Relaxed structures from a DFT study of Os on Mo's site in free-standing monolayer 2H-MoSe2

They can include metastable forms and reference structures, such as a clean host or a free molecule. Learned potentials proposed many of the starting structures, and made any amorphous part.

A slab (Mo35OsSe72, charge -1, net moment 1 μB), relaxed in HSE06:
108
Lattice="19.6876 0 0 -9.8438 17.05 0 0 0 19" pbc="T T F"
Se 6.544 1.887 7.848
Se 16.368 1.918 7.847
Se -1.64 4.756 7.824
Se 1.624 4.778 7.807
Se -3.279 7.582 7.847
Se 6.554 7.577 7.85
Se -4.908 10.404 7.849
Se -1.631 10.42 7.848
Se 1.645 10.426 7.847
Se 11.486 10.412 7.849
Se -3.259 13.243 7.845
Se 0.007 13.258 7.848
Se 6.573 13.285 7.848
Se -8.091 16.005 7.783
Se -4.885 16.073 7.847
Se -1.636 16.095 7.85
Se 1.627 16.101 7.847
Se 4.884 16.096 7.818
Se 3.245 1.861 7.874
Se 9.827 1.893 7.85
Se 13.102 1.894 7.854
Se 4.899 4.727 7.858
Se 8.186 4.733 7.853
Se 11.472 4.736 7.852
Se 14.758 4.752 7.854
Se -0.002 7.589 7.855
Se 3.281 7.591 7.851
Se 9.834 7.576 7.852
Se 13.12 7.578 7.851
Se 4.927 10.432 7.851
Se 8.202 10.424 7.856
Se -6.526 13.219 7.852
Se 3.285 13.266 7.855
Se 9.847 13.257 7.853
Se 8.228 16.18 7.928
Se -0.013 1.758 7.982
Mo 16.278 0.034 9.5
Mo 4.908 2.824 9.5
Mo 8.185 2.835 9.5
Mo 11.462 2.842 9.5
Mo 14.735 2.859 9.5
Mo 17.969 2.911 9.499
Mo 1.643 2.961 9.499
Mo -3.272 5.699 9.5
Mo -0.003 5.691 9.499
Mo 3.257 5.698 9.499
Mo 6.546 5.683 9.5
Mo 9.83 5.681 9.5
Mo 13.112 5.69 9.5
Mo -4.919 8.519 9.5
Mo -1.644 8.534 9.5
Mo 1.643 8.54 9.5
Mo 4.924 8.536 9.5
Mo 8.195 8.524 9.5
Mo 11.478 8.523 9.5
Mo 13.14 11.337 9.501
Mo -3.268 11.358 9.5
Mo 0.007 11.368 9.5
Mo 3.283 11.37 9.5
Mo 6.563 11.386 9.5
Mo 9.852 11.363 9.501
Mo -8.159 14.175 9.501
Mo -4.886 14.182 9.5
Mo -1.631 14.198 9.5
Mo 1.637 14.211 9.5
Mo 4.925 14.223 9.5
Mo 8.205 14.213 9.5
Os -9.615 16.788 9.5
Mo -6.547 16.953 9.5
Mo -3.272 17.041 9.5
Mo -0.007 17.047 9.5
Mo 3.261 17.035 9.5
Se -0.013 1.758 11.017
Se 3.245 1.861 11.125
Se 9.827 1.893 11.15
Se 13.102 1.895 11.145
Se 4.898 4.727 11.141
Se 8.186 4.733 11.147
Se 11.472 4.736 11.148
Se 14.758 4.752 11.145
Se -0.002 7.589 11.144
Se 3.281 7.591 11.148
Se 6.554 7.577 11.15
Se 9.834 7.576 11.148
Se 13.12 7.578 11.149
Se 4.926 10.432 11.15
Se 8.201 10.424 11.145
Se -6.526 13.219 11.149
Se 3.285 13.266 11.145
Se 9.846 13.257 11.148
Se 8.228 16.18 11.071
Se 6.544 1.888 11.151
Se 16.368 1.919 11.152
Se -1.64 4.756 11.175
Se 1.624 4.778 11.192
Se -3.279 7.582 11.153
Se -4.908 10.404 11.152
Se -1.631 10.419 11.153
Se 1.645 10.426 11.153
Se 11.486 10.412 11.152
Se -3.258 13.243 11.156
Se 0.007 13.258 11.152
Se 6.572 13.285 11.152
Se -8.092 16.006 11.217
Se -4.886 16.074 11.153
Se -1.636 16.095 11.151
Se 1.627 16.101 11.153
Se 4.884 16.097 11.182

A slab (Mo35OsSe72, charge +2), relaxed in rev-vdW-DF2:
108
Lattice="19.8217 0 0 -9.9108 17.1661 0 0 0 19" pbc="T T F"
Se 0.001 1.894 7.845
Se 3.314 1.913 7.823
Se 6.611 1.913 7.826
Se 9.91 1.912 7.824
Se 13.21 1.913 7.822
Se 16.51 1.914 7.818
Se -1.653 4.767 7.825
Se 1.653 4.767 7.826
Se 4.962 4.77 7.827
Se 8.261 4.77 7.826
Se 11.56 4.77 7.825
Se 14.859 4.771 7.823
Se -3.307 7.625 7.829
Se 0 7.626 7.829
Se 3.307 7.625 7.83
Se 6.61 7.627 7.826
Se 9.91 7.626 7.825
Se 13.211 7.628 7.825
Se -4.96 10.489 7.828
Se -1.654 10.488 7.829
Se 1.654 10.488 7.828
Se 4.961 10.489 7.827
Se 8.261 10.483 7.824
Se 11.561 10.483 7.824
Se 9.912 13.34 7.818
Se -6.608 13.35 7.824
Se -3.306 13.352 7.828
Se 0 13.353 7.827
Se 3.306 13.353 7.825
Se 6.61 13.352 7.821
Se -8.269 16.219 7.845
Se -4.955 16.213 7.825
Se -1.654 16.218 7.828
Se 1.653 16.218 7.826
Se 4.958 16.215 7.82
Se 8.274 16.221 7.844
Os 0.003 0.001 9.498
Mo 3.304 0.007 9.502
Mo 6.601 0.008 9.502
Mo 9.911 0.007 9.5
Mo 13.223 0.008 9.497
Mo 16.521 0.008 9.497
Mo 1.657 2.855 9.502
Mo 4.959 2.864 9.503
Mo 8.261 2.864 9.502
Mo 11.561 2.864 9.5
Mo 14.863 2.863 9.499
Mo 18.166 2.854 9.5
Mo -0.001 5.712 9.502
Mo 3.307 5.711 9.504
Mo 6.61 5.722 9.503
Mo 9.911 5.722 9.502
Mo 13.211 5.722 9.501
Mo 16.514 5.711 9.501
Mo -1.654 8.578 9.502
Mo 1.654 8.578 9.502
Mo 4.962 8.58 9.502
Mo 8.261 8.58 9.502
Mo 11.56 8.58 9.501
Mo 14.86 8.579 9.502
Mo -3.309 11.444 9.501
Mo 0 11.444 9.501
Mo 3.31 11.445 9.5
Mo 6.618 11.447 9.499
Mo 9.911 11.44 9.5
Mo 13.204 11.445 9.501
Mo -4.963 14.309 9.501
Mo -1.654 14.309 9.501
Mo 1.656 14.31 9.499
Mo 4.965 14.311 9.497
Mo 8.268 14.304 9.497
Mo 11.555 14.303 9.499
Se 0 1.891 11.155
Se 3.313 1.912 11.182
Se 6.612 1.912 11.179
Se 9.912 1.911 11.177
Se 13.211 1.912 11.175
Se 16.509 1.912 11.178
Se -1.654 4.765 11.178
Se 1.652 4.766 11.179
Se 4.962 4.77 11.18
Se 8.262 4.77 11.179
Se 11.561 4.769 11.177
Se 14.859 4.769 11.177
Se -3.308 7.625 11.175
Se 0 7.627 11.176
Se 3.307 7.626 11.175
Se 6.611 7.628 11.179
Se 9.911 7.627 11.178
Se 13.211 7.627 11.178
Se -4.961 10.489 11.174
Se -1.653 10.489 11.174
Se 1.655 10.49 11.174
Se 4.961 10.491 11.173
Se 8.261 10.485 11.177
Se 11.56 10.484 11.177
Se 9.91 13.341 11.18
Se -6.61 13.351 11.177
Se -3.305 13.352 11.174
Se 0.002 13.354 11.173
Se 3.308 13.355 11.171
Se 6.61 13.353 11.174
Se -8.271 16.219 11.154
Se -4.955 16.213 11.179
Se -1.652 16.217 11.174
Se 1.655 16.218 11.171
Se 4.958 16.215 11.173
Se 8.274 16.221 11.151

A slab (Mo35OsSe72, charge +1, net moment 1 μB), relaxed in rev-vdW-DF2:
108
Lattice="19.8217 0 0 -9.9108 17.1661 0 0 0 19" pbc="T T F"
Se 3.307 1.9 7.825
Se 6.61 1.907 7.823
Se 9.905 1.91 7.825
Se 13.197 1.912 7.826
Se 16.482 1.928 7.815
Se 1.643 4.747 7.825
Se -1.658 4.777 7.81
Se 4.954 4.763 7.828
Se 8.256 4.77 7.826
Se 11.555 4.773 7.825
Se 14.853 4.78 7.826
Se -3.306 7.629 7.826
Se 0.002 7.621 7.83
Se 3.306 7.62 7.829
Se 6.608 7.629 7.825
Se 9.908 7.631 7.826
Se 13.21 7.633 7.825
Se -4.951 10.486 7.826
Se -1.646 10.486 7.827
Se 1.659 10.486 7.827
Se 4.965 10.494 7.829
Se 8.263 10.494 7.828
Se 11.564 10.489 7.824
Se -6.591 13.339 7.826
Se -3.293 13.345 7.825
Se 0.007 13.349 7.827
Se 3.312 13.354 7.83
Se 6.621 13.37 7.825
Se 9.919 13.353 7.824
Se -8.207 16.182 7.8
Se -4.935 16.205 7.826
Se -1.646 16.211 7.826
Se 1.651 16.215 7.826
Se 4.945 16.214 7.81
Se -0.032 1.853 7.881
Se 8.291 16.268 7.881
Mo 6.614 0.002 9.5
Mo 9.911 0.003 9.5
Mo 13.215 0 9.5
Mo 16.454 0.041 9.5
Mo 1.654 2.842 9.5
Mo 4.957 2.852 9.5
Mo 8.255 2.862 9.5
Mo 11.551 2.866 9.5
Mo 14.843 2.874 9.5
Mo 18.102 2.895 9.5
Mo -3.304 5.722 9.499
Mo -0.006 5.704 9.5
Mo 3.297 5.705 9.5
Mo 6.605 5.722 9.5
Mo 9.906 5.725 9.5
Mo 13.205 5.73 9.5
Mo -1.652 8.578 9.499
Mo 1.656 8.577 9.5
Mo 4.96 8.58 9.5
Mo 8.258 8.585 9.5
Mo 11.559 8.586 9.5
Mo 14.864 8.582 9.5
Mo -3.299 11.44 9.5
Mo 0.006 11.44 9.499
Mo 3.311 11.443 9.5
Mo 9.92 11.448 9.5
Mo 13.216 11.437 9.5
Mo 6.619 11.458 9.5
Mo -8.239 14.308 9.5
Mo -4.943 14.298 9.5
Mo -1.646 14.303 9.5
Mo 1.656 14.308 9.499
Mo 4.967 14.319 9.5
Mo 8.276 14.313 9.5
Os -9.764 17.082 9.5
Mo -6.598 17.147 9.5
Se -0.032 1.853 11.119
Se 8.291 16.267 11.119
Se 3.306 1.9 11.175
Se 6.61 1.907 11.176
Se 9.905 1.91 11.174
Se 13.197 1.912 11.173
Se 16.482 1.928 11.184
Se 1.642 4.747 11.175
Se -1.658 4.777 11.189
Se 4.954 4.763 11.172
Se 8.256 4.77 11.174
Se 11.555 4.773 11.174
Se 14.853 4.78 11.173
Se -3.306 7.629 11.173
Se 0.002 7.621 11.169
Se 3.306 7.62 11.171
Se 6.608 7.629 11.175
Se 9.908 7.631 11.174
Se 13.21 7.633 11.174
Se -4.951 10.486 11.173
Se -1.646 10.486 11.172
Se 1.659 10.486 11.173
Se 4.965 10.494 11.171
Se 8.263 10.494 11.172
Se 11.564 10.489 11.176
Se -6.591 13.338 11.174
Se -3.292 13.345 11.175
Se 0.007 13.349 11.173
Se 3.312 13.354 11.169
Se 6.621 13.37 11.174
Se 9.918 13.353 11.176
Se -8.206 16.183 11.2
Se -4.935 16.205 11.174
Se -1.645 16.211 11.173
Se 1.651 16.215 11.173
Se 4.945 16.214 11.19

A slab (Mo35OsSe72), relaxed in rev-vdW-DF2:
108
Lattice="19.8217 0 0 -9.9108 17.1661 0 0 0 19" pbc="T T F"
Se 8.147 16.149 7.75
Se 6.642 1.913 7.829
Se 9.925 1.908 7.828
Se 13.217 1.9 7.825
Se 16.526 1.883 7.829
Se 3.379 1.952 7.808
Se -1.63 4.724 7.827
Se 1.668 4.777 7.8
Se 4.978 4.796 7.829
Se 8.275 4.777 7.828
Se 11.574 4.77 7.829
Se 14.877 4.753 7.833
Se -3.303 7.612 7.831
Se -0.003 7.612 7.835
Se 3.304 7.632 7.826
Se 6.615 7.641 7.828
Se 9.918 7.638 7.829
Se 13.218 7.631 7.827
Se -4.97 10.499 7.831
Se -1.665 10.483 7.828
Se 1.637 10.481 7.828
Se 4.941 10.484 7.827
Se 8.254 10.496 7.824
Se 11.555 10.507 7.832
Se -0.015 13.344 7.828
Se 3.278 13.337 7.824
Se 6.572 13.327 7.829
Se -6.635 13.392 7.826
Se -3.321 13.358 7.835
Se 9.893 13.37 7.828
Se -4.941 16.223 7.799
Se -1.649 16.212 7.826
Se 1.639 16.203 7.827
Se 4.916 16.194 7.829
Se 0.071 1.804 7.92
Se -8.314 16.326 7.92
Mo 3.415 0.086 9.499
Mo 14.871 2.837 9.501
Mo 18.182 2.823 9.5
Mo 1.782 2.915 9.499
Mo 5.003 2.888 9.5
Mo 8.285 2.869 9.501
Mo 11.576 2.86 9.501
Mo -3.285 5.695 9.5
Mo 0.014 5.691 9.5
Mo 3.301 5.733 9.5
Mo 6.627 5.74 9.501
Mo 9.924 5.729 9.501
Mo 13.225 5.721 9.501
Mo -1.657 8.574 9.5
Mo 1.651 8.577 9.501
Mo 4.954 8.585 9.501
Mo 8.265 8.595 9.501
Mo 11.567 8.592 9.5
Mo 14.864 8.581 9.5
Mo -3.315 11.444 9.5
Mo -0.014 11.436 9.501
Mo 3.288 11.436 9.501
Mo 6.594 11.43 9.501
Mo -6.621 11.473 9.499
Mo 9.893 11.46 9.5
Mo -4.976 14.333 9.499
Mo -1.658 14.307 9.501
Mo 1.637 14.296 9.502
Mo 4.922 14.286 9.501
Mo 8.207 14.317 9.5
Mo 11.535 14.334 9.499
Os 9.629 17.004 9.499
Mo 6.592 17.116 9.501
Mo -3.296 17.158 9.5
Mo 0.001 17.164 9.501
Mo 3.285 17.162 9.502
Se 0.071 1.804 11.078
Se -8.314 16.326 11.077
Se 6.641 1.913 11.171
Se 9.925 1.908 11.174
Se 13.217 1.901 11.178
Se 16.527 1.883 11.172
Se 3.379 1.951 11.191
Se -1.63 4.724 11.173
Se 1.668 4.776 11.2
Se 4.978 4.795 11.171
Se 8.274 4.777 11.173
Se 11.574 4.77 11.173
Se 14.877 4.753 11.168
Se -3.303 7.612 11.169
Se -0.003 7.611 11.165
Se 3.304 7.632 11.176
Se 6.615 7.641 11.174
Se 9.918 7.638 11.172
Se 13.218 7.631 11.173
Se -4.97 10.5 11.169
Se -1.665 10.483 11.173
Se 1.637 10.481 11.174
Se 4.941 10.483 11.176
Se 8.255 10.496 11.177
Se 11.555 10.507 11.168
Se -0.016 13.344 11.174
Se 3.278 13.337 11.179
Se 6.573 13.327 11.173
Se -6.635 13.392 11.172
Se -3.322 13.358 11.165
Se 9.894 13.371 11.171
Se -4.942 16.223 11.199
Se -1.65 16.212 11.175
Se 1.638 16.204 11.176
Se 4.917 16.194 11.173
Se 8.149 16.149 11.25

A slab (Mo35OsSe72, charge -1, net moment 1 μB), relaxed in rev-vdW-DF2:
108
Lattice="19.8217 0 0 -9.9108 17.1661 0 0 0 19" pbc="T T F"
Se 8.15 16.131 7.744
Se 3.355 1.939 7.813
Se 6.631 1.909 7.832
Se 9.924 1.905 7.829
Se 13.225 1.9 7.826
Se 16.54 1.884 7.838
Se -1.634 4.771 7.798
Se 1.655 4.769 7.804
Se 4.967 4.787 7.831
Se 8.27 4.771 7.829
Se 11.576 4.766 7.83
Se 14.884 4.757 7.836
Se -3.302 7.627 7.83
Se -0.001 7.621 7.836
Se 3.299 7.628 7.827
Se 6.611 7.634 7.829
Se 9.917 7.632 7.831
Se 13.22 7.629 7.829
Se -4.961 10.499 7.829
Se -1.659 10.489 7.826
Se 1.64 10.484 7.826
Se 4.941 10.479 7.828
Se 8.255 10.49 7.825
Se 11.561 10.502 7.835
Se -0.011 13.345 7.827
Se 3.279 13.335 7.822
Se 6.576 13.324 7.831
Se -6.622 13.379 7.825
Se -3.313 13.356 7.835
Se 9.904 13.359 7.83
Se -4.934 16.214 7.799
Se -1.646 16.211 7.826
Se 1.644 16.203 7.827
Se 4.929 16.192 7.832
Se -8.285 16.298 7.905
Se 0.028 1.773 7.952
Mo 3.424 0.07 9.5
Mo 14.877 2.84 9.5
Mo -1.666 2.92 9.5
Mo 1.755 2.907 9.5
Mo 4.987 2.882 9.5
Mo 8.28 2.864 9.5
Mo 11.576 2.857 9.5
Mo -3.275 5.717 9.5
Mo 0.005 5.702 9.5
Mo 3.291 5.728 9.5
Mo 6.621 5.732 9.5
Mo 9.922 5.722 9.5
Mo 13.227 5.721 9.5
Mo -4.956 8.588 9.5
Mo -1.655 8.585 9.5
Mo 1.651 8.584 9.5
Mo 4.95 8.579 9.5
Mo 8.262 8.588 9.5
Mo 11.569 8.587 9.5
Mo -3.308 11.444 9.5
Mo -0.009 11.438 9.5
Mo 3.288 11.435 9.5
Mo 6.594 11.424 9.5
Mo -6.607 11.465 9.5
Mo 9.897 11.45 9.5
Mo -8.266 14.315 9.5
Mo -4.967 14.326 9.5
Mo -1.654 14.307 9.5
Mo 1.64 14.295 9.5
Mo 4.919 14.283 9.5
Mo 8.219 14.299 9.5
Os 9.678 16.919 9.5
Mo 6.603 17.109 9.5
Mo -3.295 17.152 9.5
Mo 0.003 17.161 9.5
Mo 3.292 17.158 9.5
Se 0.028 1.773 11.048
Se -8.285 16.299 11.095
Se 3.355 1.939 11.187
Se 6.631 1.909 11.169
Se 9.924 1.905 11.171
Se 13.225 1.9 11.175
Se 16.54 1.884 11.162
Se -1.634 4.771 11.202
Se 1.655 4.769 11.196
Se 4.967 4.787 11.17
Se 8.27 4.771 11.172
Se 11.576 4.766 11.17
Se 14.884 4.757 11.164
Se -3.302 7.627 11.17
Se -0.001 7.621 11.164
Se 3.299 7.627 11.174
Se 6.611 7.634 11.172
Se 9.917 7.632 11.17
Se 13.22 7.629 11.172
Se -4.961 10.499 11.172
Se -1.659 10.489 11.174
Se 1.64 10.484 11.175
Se 4.941 10.479 11.173
Se 8.255 10.49 11.175
Se 11.561 10.502 11.165
Se -0.011 13.345 11.173
Se 3.279 13.335 11.178
Se 6.576 13.324 11.17
Se -6.622 13.379 11.176
Se -3.313 13.356 11.165
Se 9.904 13.359 11.17
Se -4.934 16.214 11.202
Se -1.646 16.211 11.175
Se 1.645 16.203 11.173
Se 4.929 16.193 11.168
Se 8.15 16.132 11.256

A slab (Mo35OsSe72, charge -2), relaxed in rev-vdW-DF2:
108
Lattice="19.8217 0 0 -9.9108 17.1661 0 0 0 19" pbc="T T F"
Se 3.338 1.913 7.826
Se 6.62 1.908 7.831
Se 9.911 1.909 7.83
Se 13.202 1.908 7.831
Se 16.484 1.913 7.827
Se -1.642 4.756 7.802
Se 1.642 4.756 7.802
Se 4.956 4.781 7.831
Se 8.258 4.775 7.831
Se 11.564 4.775 7.831
Se 14.866 4.781 7.831
Se -3.298 7.622 7.83
Se 0 7.611 7.838
Se 3.298 7.623 7.83
Se 6.606 7.641 7.831
Se 9.911 7.642 7.833
Se 13.216 7.641 7.831
Se -4.946 10.489 7.826
Se -1.648 10.48 7.825
Se 1.648 10.48 7.825
Se 4.946 10.49 7.826
Se 8.258 10.512 7.834
Se 11.564 10.512 7.833
Se -3.29 13.34 7.83
Se 0 13.339 7.827
Se 3.29 13.34 7.831
Se -6.592 13.356 7.827
Se 6.592 13.356 7.827
Se 9.911 13.384 7.838
Se -8.162 16.225 7.821
Se -4.902 16.192 7.8
Se -1.64 16.205 7.827
Se 1.64 16.205 7.827
Se 4.903 16.192 7.8
Se 8.163 16.225 7.821
Se 0 1.711 7.985
Mo 3.446 0.021 9.5
Mo 16.377 0.021 9.5
Mo 1.727 2.901 9.5
Mo 4.973 2.876 9.5
Mo 8.267 2.868 9.5
Mo 11.555 2.867 9.5
Mo 14.849 2.876 9.5
Mo 18.095 2.9 9.5
Mo -3.28 5.717 9.5
Mo 0 5.691 9.5
Mo 3.28 5.717 9.5
Mo 6.608 5.735 9.5
Mo 9.911 5.728 9.5
Mo 13.214 5.735 9.5
Mo -4.949 8.587 9.5
Mo -1.651 8.579 9.5
Mo 1.651 8.579 9.5
Mo 4.949 8.587 9.5
Mo 8.256 8.6 9.5
Mo 11.565 8.6 9.5
Mo -6.589 11.446 9.5
Mo -3.294 11.433 9.5
Mo 0 11.431 9.5
Mo 3.294 11.433 9.5
Mo 6.589 11.446 9.5
Mo 9.911 11.469 9.5
Mo -8.216 14.327 9.5
Mo -4.932 14.307 9.5
Mo -1.642 14.298 9.5
Mo 1.642 14.298 9.5
Mo 4.932 14.307 9.5
Mo 8.217 14.328 9.5
Os 9.911 16.803 9.5
Mo -3.288 17.147 9.5
Mo 3.288 17.147 9.5
Mo 0 17.163 9.5
Se 0 1.711 11.015
Se 3.338 1.913 11.174
Se 6.62 1.908 11.169
Se 9.911 1.909 11.17
Se 13.202 1.908 11.169
Se 16.484 1.913 11.174
Se -1.642 4.756 11.198
Se 1.642 4.756 11.198
Se 4.956 4.781 11.169
Se 8.258 4.775 11.169
Se 11.564 4.775 11.169
Se 14.866 4.781 11.169
Se -3.298 7.623 11.17
Se 0 7.611 11.162
Se 3.298 7.623 11.17
Se 6.606 7.641 11.169
Se 9.911 7.642 11.167
Se 13.216 7.641 11.169
Se -4.946 10.489 11.174
Se -1.648 10.48 11.174
Se 1.648 10.48 11.174
Se 4.946 10.49 11.174
Se 8.258 10.512 11.167
Se 11.564 10.512 11.167
Se -3.29 13.34 11.169
Se 0 13.339 11.173
Se 3.29 13.34 11.17
Se -6.592 13.356 11.173
Se 6.592 13.356 11.173
Se 9.911 13.384 11.163
Se -8.162 16.225 11.179
Se -4.902 16.192 11.2
Se -1.64 16.205 11.173
Se 1.64 16.205 11.173
Se 4.903 16.192 11.2
Se 8.163 16.224 11.179
